Relaxed surfaces of TiTe4 (P4/mcc)

Miller indices refer to the conventional cell with roughly a = 6.6 Å, c = 6.9 Å. A slab's termination, or an adsorbate's site, needn't be the most stable one. Unless it was free, the lattice is the bulk crystal's, which may come from another functional.

A (110) slab (24 Te and 6 Ti atoms), relaxed in r2SCAN+rVV10:
30
Lattice="6.9935 0 0 0 9.148 0 0 0 28.1098" pbc="T T F"
Te 0 0.549 7.44
Te 3.497 8.599 7.44
Te 3.497 1.949 8.445
Te 0 7.199 8.445
Ti 1.748 0 9.66
Ti 5.245 0 9.66
Te 0 2.164 10.337
Te 3.497 6.984 10.337
Te 3.497 0.82 11.804
Te 0 8.328 11.804
Te 3.497 3.666 11.903
Te 0 5.482 11.903
Te 0 2.471 13.192
Te 3.497 6.677 13.192
Ti 1.748 4.574 14.055
Ti 5.245 4.574 14.055
Te 3.497 2.471 14.917
Te 0 6.677 14.917
Te 0 3.666 16.207
Te 3.497 5.482 16.207
Te 0 0.82 16.306
Te 3.497 8.328 16.306
Te 3.497 2.164 17.773
Te 0 6.984 17.773
Ti 1.748 0 18.45
Ti 5.245 0 18.45
Te 0 1.949 19.664
Te 3.497 7.199 19.664
Te 3.497 0.549 20.669
Te 0 8.599 20.669

A (111) slab (24 Te and 6 Ti atoms), relaxed in r2SCAN+rVV10:
30
Lattice="9.148 0 0 4.574 8.3565 0 0 0 25.9226" pbc="T T F"
Te 5.097 7.183 7.317
Te 2.492 2.834 8.041
Te 11.702 6.83 8.192
Te 5.384 2.379 8.323
Ti 4.404 4.834 8.746
Te 8.298 2.04 9.25
Te 6.744 5.811 9.786
Ti 4.566 7.832 10.116
Te 2.178 1.28 10.385
Te 10.061 4.971 11.205
Te 3.744 5.159 11.315
Te 7.015 0.416 11.693
Ti 9.164 2.339 11.991
Te 7.073 4.279 12.183
Te 5.42 8.049 12.841
Te 8.302 7.852 13.082
Te 2.075 3.265 13.739
Ti 9.132 5.205 13.932
Te 11.281 7.128 14.23
Te 5.404 2.386 14.607
Te 8.235 2.574 14.718
Te 6.97 6.265 15.538
Ti 9.156 8.069 15.806
Te 2.404 1.733 16.137
Te 9.998 5.504 16.673
Ti 4.744 2.71 17.176
Te 3.764 5.165 17.599
Te 6.594 0.714 17.731
Te 6.656 4.71 17.881
Te 4.051 0.361 18.606

A (332) slab (64 Te and 16 Ti atoms), relaxed in r2SCAN+rVV10 with the first 30 atoms held:
80
Lattice="9.148 0 0 0 22.8882 0 0 0 28.3897" pbc="T T F"
Te 0.843 1.903 12.654
Te 2.131 9.502 12.724
Te 3.731 13.347 12.654
Te 2.443 20.946 12.724
Ti 0 7.562 12.797
Ti 4.574 19.006 12.797
Te 3.731 1.778 12.94
Te 2.131 5.623 12.871
Te 0.843 13.222 12.94
Te 2.443 17.067 12.871
Te 6.705 1.263 14.121
Te 8.305 5.108 14.052
Te 7.017 12.707 14.121
Te 5.417 16.552 14.052
Ti 0 10.768 14.195
Ti 4.574 22.212 14.195
Te 5.417 4.983 14.338
Te 7.017 8.828 14.269
Te 8.305 16.427 14.338
Te 6.705 20.272 14.269
Te 0.843 8.313 15.449
Te 3.731 19.757 15.449
Te 2.443 4.468 15.519
Te 2.131 15.913 15.519
Ti 4.574 2.529 15.592
Ti 0 13.973 15.592
Te 2.443 0.589 15.666
Te 3.731 8.189 15.736
Te 2.131 12.034 15.666
Te 0.843 19.633 15.736
Te 0.462 22.808 7.348
Te 7.102 22.811 8.39
Te 8.686 3.527 8.651
Te 5.214 14.869 8.677
Te 7.057 18.792 8.789
Te 0.824 18.365 9.237
Ti 8.948 20.837 9.197
Te 2.622 14.593 9.415
Te 2.028 3.128 9.58
Ti 0.008 1.147 10.068
Te 0.673 6.862 10.115
Te 2.474 10.613 10.097
Te 3.705 18.259 10.133
Te 2.128 22.026 10.099
Ti 4.461 12.646 10.248
Te 5.332 10.122 10.443
Te 7.284 6.384 10.915
Te 7.019 2.445 11.438
Ti 0.049 4.347 11.408
Te 6.706 13.774 11.423
Ti 4.539 15.855 11.361
Te 6.716 17.661 11.371
Te 5.457 21.461 11.547
Te 8.195 10.003 11.611
Te 8.294 21.643 11.659
Te 5.428 11.337 16.731
Te 5.527 0.088 16.779
Te 8.265 11.518 16.842
Ti 4.525 5.744 16.982
Te 6.703 7.647 16.951
Te 7.006 15.319 17.018
Ti 0.035 17.124 17.029
Te 7.016 19.206 16.967
Te 6.438 3.707 17.475
Te 8.39 22.858 17.947
Ti 0.113 20.334 18.142
Te 3.901 3.229 18.275
Ti 4.566 8.944 18.322
Te 2.446 10.953 18.291
Te 0.869 14.72 18.257
Te 2.1 22.366 18.293
Te 2.546 6.964 18.81
Te 1.952 18.387 18.974
Ti 4.774 12.142 19.193
Te 3.75 14.614 19.153
Te 6.665 14.187 19.601
Te 5.036 6.564 19.739
Te 8.508 18.11 19.713
Te 6.62 10.169 20
Te 4.112 10.171 21.041

A (210) slab (32 Te and 8 Ti atoms), relaxed in r2SCAN+rVV10 with the first 16 atoms held:
40
Lattice="6.9935 0 0 0 14.4642 0 0 0 27.9546" pbc="T T F"
Te 3.497 11.697 11.926
Te 3.497 8.074 12.405
Ti 1.748 5.786 12.531
Ti 5.245 5.786 12.531
Te 3.497 3.498 12.657
Te 3.497 14.339 13.136
Te 0 1.473 13.669
Te 0 7.541 14.004
Te 0 12.709 13.95
Te 0 4.312 14.286
Te 3.497 5.911 14.819
Te 3.497 2.288 15.298
Ti 1.748 0 15.424
Ti 5.245 0 15.424
Te 3.497 12.176 15.549
Te 3.497 8.553 16.029
Te 3.497 11.669 7.475
Te 0 12.741 7.818
Te 0 10.052 7.973
Te 3.497 13.768 9.155
Ti 1.739 11.517 9.733
Ti 5.255 11.517 9.733
Te 3.497 9.204 9.786
Te 3.497 5.128 10.403
Te 0 7.193 10.719
Te 0 4.092 11.11
Te 0 13.344 11.135
Te 0 10.02 11.482
Te 0 10.23 16.472
Te 0 1.694 16.845
Te 0 6.906 16.819
Te 0 13.057 17.236
Te 3.497 0.658 17.552
Ti 1.739 8.733 18.222
Ti 5.255 8.733 18.222
Te 3.497 11.045 18.169
Te 3.497 6.482 18.8
Te 0 10.198 19.982
Te 0 7.509 20.136
Te 3.497 8.581 20.48
